Relaxed structures from a DFT study of Os on W's site at the 1/2⟨111⟩ screw dislocation in W (Im-3m)

They can include metastable forms and reference structures, such as a clean host or a free molecule. Learned potentials proposed many of the starting structures, and made any amorphous part.

The defect in the dipole's cell (OsW692), relaxed in PBEsol with the first 510 atoms held:
693
Lattice="27.0911 -24.573 1.3645 27.0911 24.573 -1.3645 0 0 8.1959" pbc="T T T"
W 27.739 21.22 -1.048
W 14.846 12.286 -0.56
W 18.725 10.058 -0.394
W 18.725 14.513 -0.394
W 34.188 14.516 -0.444
W 18.73 5.598 -0.292
W 22.596 7.825 -0.271
W 30.321 7.82 -0.297
W 26.46 10.053 -0.285
W 22.595 12.285 -0.315
W 30.324 12.285 -0.341
W 26.46 14.517 -0.285
W 22.596 16.746 -0.27
W 30.321 16.75 -0.297
W 26.457 5.587 -0.202
W 26.457 18.983 -0.201
W 30.312 21.222 -0.164
W 18.73 1.13 -0.056
W 9.648 3.382 -0.082
W 22.593 3.359 -0.137
W 26.447 1.117 -0.048
W 26.448 23.455 -0.047
W 9.663 7.834 0.073
W 18.719 -3.354 0.215
W 14.889 -1.138 0.218
W 13.558 5.616 0.33
W 13.552 10.061 0.293
W 4.501 -1.111 0.377
W 50.966 -1.122 0.412
W 36.767 14.515 0.355
W 14.84 -5.6 0.491
W 8.349 1.134 0.536
W 17.436 7.83 0.506
W 17.432 12.285 0.46
W 32.9 12.285 0.502
W 32.897 16.749 0.546
W 38.052 -10.062 0.614
W 4.494 3.365 0.618
W 21.306 10.056 0.584
W 29.036 10.053 0.603
W 25.172 12.285 0.616
W 21.306 14.514 0.584
W 29.035 14.518 0.603
W 13.577 1.143 0.677
W 17.444 3.369 0.681
W 21.307 5.595 0.679
W 29.031 5.586 0.688
W 25.172 7.822 0.658
W 25.172 16.748 0.659
W 21.307 18.976 0.68
W 29.031 18.985 0.689
W 10.966 -7.831 0.756
W 41.941 -7.835 0.835
W 10.956 -3.378 0.835
W 25.167 3.355 0.781
W 25.166 21.217 0.783
W 21.302 1.125 0.865
W 29.02 1.113 0.852
W 8.365 5.604 0.854
W 7.092 -5.594 1.009
W 29.011 -3.359 1.044
W 17.446 -1.116 1.026
W 25.157 -1.118 0.955
W 25.147 -18.984 1.107
W 25.147 -5.588 1.108
W 21.292 -3.351 1.072
W 12.257 3.415 1.137
W 12.257 7.837 1.137
W 32.874 -18.973 1.198
W 29.008 -16.746 1.177
W 25.144 -14.517 1.191
W 21.28 -12.286 1.248
W 29.009 -12.286 1.222
W 25.144 -10.054 1.192
W 21.283 -7.821 1.204
W 29.009 -7.825 1.177
W 32.874 -5.599 1.199
W 49.684 -3.36 1.23
W 7.067 -1.116 1.246
W 32.879 -14.514 1.3
W 32.879 -10.059 1.301
W 17.422 -5.593 1.263
W 16.141 10.059 1.327
W 16.141 14.512 1.328
W 17.416 -10.056 1.35
W 36.754 -7.834 1.438
W 13.556 -3.378 1.437
W 3.211 1.126 1.408
W 16.149 5.603 1.419
W 35.476 16.746 1.351
W 36.758 -12.287 1.467
W 13.547 -7.831 1.515
W 20.017 7.828 1.501
W 23.884 10.054 1.53
W 31.611 10.053 1.461
W 20.015 12.285 1.454
W 27.748 12.285 1.518
W 23.884 14.516 1.531
W 31.611 14.518 1.461
W 20.017 16.743 1.502
W 10.935 1.141 1.594
W 7.069 3.37 1.591
W 23.882 5.591 1.617
W 27.747 7.82 1.56
W 27.747 16.75 1.561
W 23.882 18.98 1.618
W 31.605 18.983 1.552
W 40.643 -10.062 1.658
W 16.163 1.133 1.737
W 20.019 3.365 1.655
W 27.739 3.351 1.683
W 27.739 21.22 1.684
W 9.673 -5.6 1.781
W 23.876 1.121 1.778
W 27.728 -23.452 1.859
W 44.527 -7.831 1.871
W 20.012 -1.111 1.896
W 27.729 -1.121 1.861
W 10.956 5.617 1.943
W 27.721 -18.98 2.021
W 27.722 -5.591 2.021
W 23.865 -3.352 1.955
W 31.585 -3.365 1.984
W 23.857 -16.751 2.078
W 31.587 -16.744 2.137
W 27.72 -14.516 2.108
W 23.856 -12.286 2.12
W 27.72 -10.055 2.108
W 23.857 -7.821 2.079
W 31.587 -7.828 2.138
W 19.999 -5.588 2.088
W 5.793 -3.355 2.058
W 16.145 -3.365 2.138
W 9.624 -1.138 2.056
W 31.589 -12.286 2.185
W 19.993 -10.054 2.177
W 1.929 -1.114 2.218
W 14.85 7.834 2.201
W 14.846 12.286 2.172
W 35.463 -14.513 2.311
W 35.463 -10.06 2.311
W 16.128 -7.826 2.288
W 5.783 1.13 2.329
W 52.247 1.117 2.321
W 18.725 10.058 2.338
W 18.725 14.513 2.338
W 34.188 14.516 2.288
W 14.865 3.382 2.354
W 18.73 5.598 2.44
W 30.321 7.82 2.435
W 26.46 10.053 2.447
W 22.595 12.285 2.417
W 30.324 12.285 2.391
W 26.46 14.517 2.447
W 30.321 16.75 2.435
W 39.348 -12.287 2.501
W 12.256 -10.059 2.502
W 39.347 -7.838 2.502
W 12.257 -5.603 2.502
W 12.258 -1.144 2.499
W 26.457 5.587 2.53
W 22.596 7.825 2.461
W 22.596 16.746 2.462
W 26.457 18.983 2.531
W 9.648 3.382 2.65
W 22.593 3.359 2.595
W 30.312 21.222 2.568
W 18.73 1.13 2.676
W 26.447 1.117 2.684
W 26.448 23.455 2.685
W 22.584 -1.114 2.787
W 30.302 -1.126 2.774
W 9.663 7.834 2.805
W 26.437 -21.217 2.856
W 8.368 -3.366 2.867
W 18.719 -3.354 2.947
W 26.438 -3.355 2.857
W 30.297 -18.976 2.959
W 26.432 -16.749 2.979
W 22.568 -14.518 3.035
W 26.432 -12.285 3.023
W 22.568 -10.053 3.035
W 26.432 -7.823 2.98
W 22.573 -5.587 2.95
W 30.297 -5.596 2.959
W 14.889 -1.138 2.95
W 13.552 10.061 3.025
W 34.168 -16.743 3.132
W 30.298 -14.515 3.054
W 30.298 -10.057 3.055
W 18.707 -7.823 3.093
W 34.168 -7.831 3.133
W 4.501 -1.111 3.109
W 50.966 -1.122 3.144
W 13.558 5.616 3.062
W 36.767 14.515 3.087
W 34.172 -12.286 3.178
W 14.84 -5.6 3.223
W 17.436 7.83 3.238
W 17.432 12.285 3.192
W 32.9 12.285 3.234
W 38.052 -14.512 3.345
W 14.837 -10.058 3.283
W 38.052 -10.062 3.346
W 8.349 1.134 3.268
W 21.306 10.056 3.316
W 29.036 10.053 3.335
W 25.172 12.285 3.348
W 21.306 14.514 3.316
W 29.035 14.518 3.335
W 32.897 16.749 3.278
W 13.577 1.143 3.409
W 4.494 3.365 3.35
W 17.444 3.369 3.413
W 21.307 5.595 3.411
W 29.031 5.586 3.42
W 25.172 7.822 3.39
W 25.172 16.748 3.391
W 21.307 18.976 3.412
W 29.031 18.985 3.421
W 10.966 -7.831 3.488
W 25.167 3.355 3.513
W 25.166 21.217 3.515
W 41.941 -7.835 3.567
W 10.956 -3.378 3.567
W 21.302 1.125 3.597
W 29.02 1.113 3.584
W 8.365 5.604 3.586
W 7.092 -5.594 3.741
W 25.157 -1.118 3.687
W 29.011 -21.213 3.774
W 25.147 -18.984 3.839
W 25.147 -5.588 3.84
W 21.292 -3.351 3.804
W 29.011 -3.359 3.776
W 17.446 -1.116 3.758
W 32.874 -18.973 3.93
W 29.008 -16.746 3.909
W 25.144 -14.517 3.923
W 25.144 -10.054 3.924
W 21.283 -7.821 3.936
W 29.009 -7.825 3.909
W 32.874 -5.599 3.931
W 12.257 3.415 3.869
W 12.257 7.837 3.869
W 32.879 -14.514 4.032
W 21.28 -12.286 3.98
W 29.009 -12.286 3.954
W 32.879 -10.059 4.033
W 17.422 -5.593 3.995
W 49.684 -3.36 3.962
W 7.067 -1.116 3.978
W 17.416 -10.056 4.082
W 3.211 1.126 4.14
W 16.141 10.059 4.059
W 16.141 14.512 4.06
W 35.476 16.746 4.083
W 36.758 -12.287 4.199
W 13.547 -7.831 4.247
W 36.754 -7.834 4.17
W 13.556 -3.378 4.169
W 16.149 5.603 4.151
W 20.017 7.828 4.233
W 31.611 10.053 4.193
W 20.015 12.285 4.186
W 31.611 14.518 4.193
W 20.017 16.743 4.234
W 10.935 1.141 4.326
W 7.069 3.37 4.323
W 23.882 5.591 4.349
W 27.747 7.82 4.292
W 23.884 10.054 4.262
W 27.748 12.285 4.25
W 23.884 14.516 4.263
W 27.747 16.75 4.293
W 31.605 18.983 4.283
W 40.643 -10.062 4.39
W 20.019 3.365 4.387
W 27.739 3.351 4.415
W 23.882 18.98 4.35
W 27.739 21.22 4.416
W 9.673 -5.6 4.513
W 16.163 1.133 4.469
W 23.876 1.121 4.51
W 27.728 -23.452 4.591
W 44.527 -7.831 4.603
W 20.012 -1.111 4.628
W 27.729 -1.121 4.593
W 23.865 -3.352 4.687
W 31.585 -3.365 4.716
W 10.956 5.617 4.675
W 27.721 -18.98 4.753
W 23.857 -16.751 4.81
W 27.72 -14.516 4.84
W 27.72 -10.055 4.84
W 23.857 -7.821 4.811
W 19.999 -5.588 4.82
W 27.722 -5.591 4.753
W 5.793 -3.355 4.79
W 9.624 -1.138 4.788
W 31.587 -16.744 4.869
W 23.856 -12.286 4.852
W 31.589 -12.286 4.917
W 19.993 -10.054 4.909
W 31.587 -7.828 4.87
W 16.145 -3.365 4.87
W 14.85 7.834 4.933
W 14.846 12.286 4.904
W 35.463 -14.513 5.043
W 35.463 -10.06 5.043
W 16.128 -7.827 5.02
W 1.929 -1.114 4.95
W 34.188 14.516 5.02
W 5.783 1.13 5.061
W 52.247 1.117 5.053
W 14.865 3.382 5.086
W 18.725 10.058 5.07
W 22.595 12.285 5.149
W 30.324 12.285 5.123
W 18.725 14.513 5.07
W 39.348 -12.287 5.233
W 12.256 -10.059 5.234
W 39.347 -7.838 5.234
W 12.257 -5.603 5.234
W 12.258 -1.144 5.231
W 18.73 5.598 5.172
W 22.596 7.825 5.193
W 30.321 7.82 5.167
W 26.46 10.053 5.179
W 26.46 14.517 5.179
W 22.596 16.746 5.194
W 30.321 16.75 5.167
W 22.593 3.359 5.327
W 26.457 5.587 5.262
W 26.457 18.983 5.263
W 30.312 21.222 5.3
W 18.73 1.13 5.408
W 26.447 1.117 5.416
W 9.648 3.382 5.382
W 26.448 23.455 5.417
W 22.584 -1.114 5.519
W 30.302 -1.126 5.506
W 9.663 7.834 5.537
W 26.437 -21.217 5.588
W 8.368 -3.366 5.599
W 26.438 -3.355 5.589
W 30.297 -18.976 5.691
W 26.432 -16.749 5.711
W 26.432 -7.823 5.712
W 22.573 -5.587 5.682
W 30.297 -5.596 5.691
W 18.719 -3.354 5.679
W 14.889 -1.138 5.682
W 22.568 -14.518 5.767
W 30.298 -14.515 5.786
W 26.432 -12.285 5.755
W 22.568 -10.053 5.767
W 30.298 -10.057 5.786
W 18.707 -7.823 5.825
W 4.501 -1.111 5.841
W 13.558 5.616 5.794
W 13.552 10.061 5.757
W 36.767 14.515 5.819
W 34.168 -16.743 5.864
W 34.172 -12.286 5.91
W 34.168 -7.831 5.865
W 50.966 -1.122 5.876
W 17.432 12.285 5.924
W 14.837 -10.058 6.015
W 14.84 -5.6 5.955
W 8.349 1.134 6
W 17.436 7.83 5.97
W 21.306 10.056 6.048
W 32.9 12.285 5.966
W 21.306 14.514 6.048
W 32.897 16.749 6.01
W 38.052 -14.512 6.077
W 38.052 -10.062 6.078
W 13.577 1.143 6.141
W 4.494 3.365 6.082
W 17.444 3.369 6.145
W 21.307 5.595 6.143
W 25.172 7.822 6.122
W 29.036 10.053 6.067
W 25.172 12.285 6.08
W 29.035 14.518 6.067
W 25.172 16.748 6.123
W 21.307 18.976 6.144
W 10.966 -7.831 6.22
W 25.167 3.355 6.245
W 29.031 5.586 6.152
W 29.031 18.985 6.153
W 25.166 21.217 6.247
W 41.941 -7.835 6.299
W 10.956 -3.378 6.299
W 21.302 1.125 6.329
W 29.02 1.113 6.316
W 8.365 5.604 6.318
W 25.157 -1.118 6.419
W 29.011 -21.213 6.506
W 7.092 -5.594 6.473
W 21.292 -3.351 6.536
W 29.011 -3.359 6.508
W 17.446 -1.116 6.49
W 25.147 -18.984 6.571
W 29.008 -16.746 6.641
W 29.009 -7.825 6.641
W 25.147 -5.588 6.572
W 12.257 3.415 6.601
W 12.257 7.837 6.601
W 32.874 -18.973 6.662
W 25.144 -14.517 6.655
W 21.28 -12.286 6.712
W 29.009 -12.286 6.686
W 25.144 -10.054 6.655
W 21.283 -7.821 6.668
W 17.422 -5.593 6.727
W 32.874 -5.599 6.663
W 49.684 -3.36 6.693
W 7.067 -1.116 6.71
W 32.879 -14.514 6.764
W 17.416 -10.056 6.814
W 32.879 -10.059 6.765
W 16.141 10.059 6.791
W 16.141 14.512 6.792
W 35.476 16.746 6.815
W 36.758 -12.287 6.931
W 36.754 -7.834 6.902
W 13.556 -3.378 6.901
W 3.211 1.126 6.872
W 16.149 5.603 6.883
W 31.611 10.053 6.925
W 20.015 12.285 6.918
W 31.611 14.518 6.926
W 13.547 -7.831 6.979
W 20.017 7.828 6.965
W 27.747 7.82 7.024
W 23.884 10.054 6.994
W 27.748 12.285 6.982
W 23.884 14.516 6.995
W 20.017 16.743 6.966
W 27.747 16.75 7.025
W 31.605 18.983 7.016
W 40.643 -10.062 7.122
W 10.935 1.141 7.058
W 7.069 3.37 7.055
W 20.019 3.365 7.119
W 27.739 3.351 7.147
W 23.882 5.591 7.081
W 23.882 18.98 7.082
W 9.673 -5.6 7.245
W 16.163 1.133 7.201
W 23.876 1.121 7.242
W 27.728 -23.452 7.323
W 44.527 -7.831 7.335
W 27.729 -1.121 7.325
W 23.865 -3.352 7.419
W 31.585 -3.365 7.448
W 20.012 -1.111 7.36
W 10.956 5.617 7.407
W 27.721 -18.98 7.485
W 23.857 -16.751 7.542
W 23.857 -7.821 7.543
W 27.722 -5.591 7.485
W 5.793 -3.355 7.522
W 9.624 -1.138 7.52
W 31.587 -16.744 7.601
W 27.72 -14.516 7.572
W 23.856 -12.286 7.584
W 31.589 -12.286 7.649
W 19.993 -10.054 7.641
W 27.72 -10.055 7.572
W 31.587 -7.828 7.602
W 19.999 -5.588 7.552
W 16.145 -3.365 7.602
W 1.929 -1.114 7.682
W 14.85 7.834 7.665
W 35.463 -14.513 7.775
W 35.463 -10.06 7.775
W 16.128 -7.827 7.752
W 5.783 1.13 7.793
W 52.247 1.117 7.785
W 14.865 3.382 7.819
W 39.348 -12.287 7.966
W 12.256 -10.059 7.966
W 39.347 -7.838 7.966
W 12.257 -5.603 7.966
W 12.258 -1.144 7.963
W 30.302 -1.126 8.238
W 26.437 -21.217 8.32
W 8.368 -3.366 8.331
W 26.438 -3.355 8.321
W 22.584 -1.114 8.251
W 30.297 -18.976 8.423
W 26.432 -16.749 8.443
W 26.432 -7.823 8.444
W 22.573 -5.587 8.414
W 30.297 -5.596 8.423
W 22.568 -14.518 8.499
W 30.298 -14.515 8.518
W 26.432 -12.285 8.487
W 22.568 -10.053 8.499
W 30.298 -10.057 8.519
W 34.168 -16.743 8.596
W 34.172 -12.286 8.642
W 18.707 -7.823 8.557
W 34.168 -7.831 8.597
W 14.837 -10.058 8.748
W 38.052 -14.512 8.809
W 29.011 -21.213 9.238
W 38.059 12.283 -0.62
W 34.189 10.054 -0.439
W 30.311 3.35 -0.161
W 44.516 5.59 -0.122
Os 40.726 3.345 -0.016
W 40.64 7.811 0.148
W 34.162 -3.37 0.233
W 47.109 -3.366 0.284
W 38.039 -1.132 0.278
W 43.254 -1.127 0.346
W 36.759 5.591 0.447
W 36.768 10.054 0.362
W 47.106 1.109 0.515
W 38.048 -5.612 0.577
W 32.897 7.823 0.553
W 36.702 1.139 0.718
W 32.879 3.352 0.704
W 43.268 3.365 0.733
W 47.093 5.59 0.712
W 43.219 7.819 0.912
W 41.952 -3.371 0.984
W 32.874 -1.132 0.971
W 45.82 -5.6 1.071
W 39.349 10.05 1.141
W 21.284 -16.75 1.199
W 39.341 5.569 1.164
W 17.414 -14.518 1.346
W 36.743 -3.378 1.295
W 45.822 -1.131 1.292
W 39.296 1.161 1.298
W 35.479 12.283 1.32
W 49.677 1.113 1.416
W 35.477 7.823 1.363
W 13.546 -12.29 1.529
W 41.976 1.161 1.489
W 35.44 3.363 1.529
W 45.82 3.353 1.564
W 31.603 5.588 1.558
W 40.648 -5.612 1.694
W 31.59 1.11 1.75
W 41.927 5.566 1.821
W 35.443 -1.135 1.92
W 41.926 10.05 1.916
W 23.865 -21.221 1.951
W 44.532 -3.367 2.038
W 40.671 -1.102 2.045
W 38.056 7.827 2.138
W 38.058 12.283 2.112
W 19.992 -14.519 2.174
W 35.457 -5.603 2.222
W 48.394 -1.128 2.223
W 16.125 -12.289 2.32
W 37.99 3.376 2.287
W 34.189 10.055 2.294
W 44.539 1.114 2.357
W 48.384 3.35 2.429
W 34.177 5.592 2.394
W 39.35 -3.406 2.498
W 34.153 1.112 2.629
W 30.31 3.35 2.571
W 44.514 5.59 2.61
W 43.237 -5.601 2.781
W 40.629 3.36 2.763
W 22.575 -18.986 2.946
W 40.636 7.812 2.877
W 34.162 -3.37 2.966
W 47.109 -3.366 3.016
W 38.03 -1.158 3.014
W 18.706 -16.751 3.084
W 18.703 -12.287 3.136
W 43.253 -1.124 3.073
W 36.77 10.05 3.095
W 47.105 1.109 3.248
W 36.755 5.6 3.181
W 38.048 -5.613 3.308
W 32.897 7.823 3.285
W 32.881 3.352 3.438
W 47.091 5.589 3.444
W 36.704 1.131 3.453
W 43.234 3.36 3.462
W 43.215 7.813 3.639
W 41.953 -3.373 3.713
W 32.874 -1.133 3.703
W 45.82 -5.6 3.803
W 21.283 -16.751 3.931
W 39.346 5.591 3.887
W 39.348 10.053 3.874
W 36.74 -3.383 4.028
W 45.824 -1.132 4.023
W 39.294 1.136 4.018
W 17.414 -14.519 4.078
W 49.676 1.113 4.147
W 35.476 7.825 4.097
W 35.479 12.284 4.052
W 41.988 1.131 4.235
W 13.546 -12.29 4.26
W 35.449 3.362 4.264
W 45.81 3.352 4.294
W 31.605 5.587 4.291
W 40.648 -5.612 4.426
W 31.592 1.11 4.483
W 41.931 5.584 4.568
W 41.925 10.051 4.646
W 23.866 -21.221 4.684
W 35.445 -1.135 4.655
W 44.531 -3.367 4.769
W 40.677 -1.12 4.779
W 38.059 12.282 4.844
W 19.991 -14.519 4.906
W 38.064 7.814 4.875
W 35.457 -5.602 4.955
W 48.394 -1.128 4.956
W 38.038 3.377 4.999
W 34.19 10.054 5.026
W 16.125 -12.29 5.052
W 44.542 1.113 5.089
W 34.181 5.592 5.125
W 39.347 -3.407 5.228
W 48.386 3.35 5.16
W 30.311 3.35 5.303
W 44.515 5.59 5.341
W 34.157 1.111 5.361
W 43.238 -5.602 5.513
W 40.662 3.365 5.505
W 40.639 7.817 5.614
W 22.574 -18.986 5.677
W 34.162 -3.369 5.698
W 47.109 -3.367 5.747
W 38.034 -1.148 5.744
W 18.707 -16.75 5.815
W 43.265 -1.141 5.806
W 36.77 10.051 5.827
W 18.703 -12.287 5.867
W 36.764 5.591 5.915
W 38.047 -5.613 6.041
W 47.105 1.11 5.978
W 32.898 7.822 6.017
W 36.72 1.14 6.185
W 32.884 3.351 6.171
W 43.246 3.36 6.2
W 47.092 5.589 6.175
W 41.953 -3.375 6.448
W 32.874 -1.132 6.436
W 43.223 7.826 6.373
W 45.82 -5.6 6.535
W 39.363 5.562 6.634
W 39.349 10.05 6.606
W 21.283 -16.751 6.663
W 17.412 -14.521 6.809
W 36.744 -3.377 6.761
W 45.823 -1.132 6.757
W 39.326 1.175 6.756
W 35.479 7.822 6.829
W 35.479 12.284 6.784
W 49.676 1.113 6.879
W 13.547 -12.29 6.993
W 42.001 1.121 6.961
W 35.454 3.363 6.989
W 45.817 3.353 7.024
W 31.604 5.587 7.022
W 40.648 -5.612 7.158
W 31.59 1.11 7.214
W 41.945 5.598 7.296
W 23.866 -21.221 7.415
W 35.445 -1.134 7.385
W 41.926 10.05 7.381
W 44.534 -3.371 7.503
W 40.678 -1.116 7.503
W 19.992 -14.518 7.638
W 38.063 7.814 7.604
W 35.457 -5.602 7.687
W 48.394 -1.128 7.688
W 16.126 -12.289 7.783
W 44.544 1.116 7.823
W 38.042 3.372 7.755
W 48.387 3.35 7.892
W 34.18 5.591 7.857
W 39.347 -3.402 7.961
W 34.156 1.113 8.091
W 43.237 -5.601 8.246
W 22.574 -18.986 8.41
W 18.708 -16.751 8.548
W 18.703 -12.288 8.599
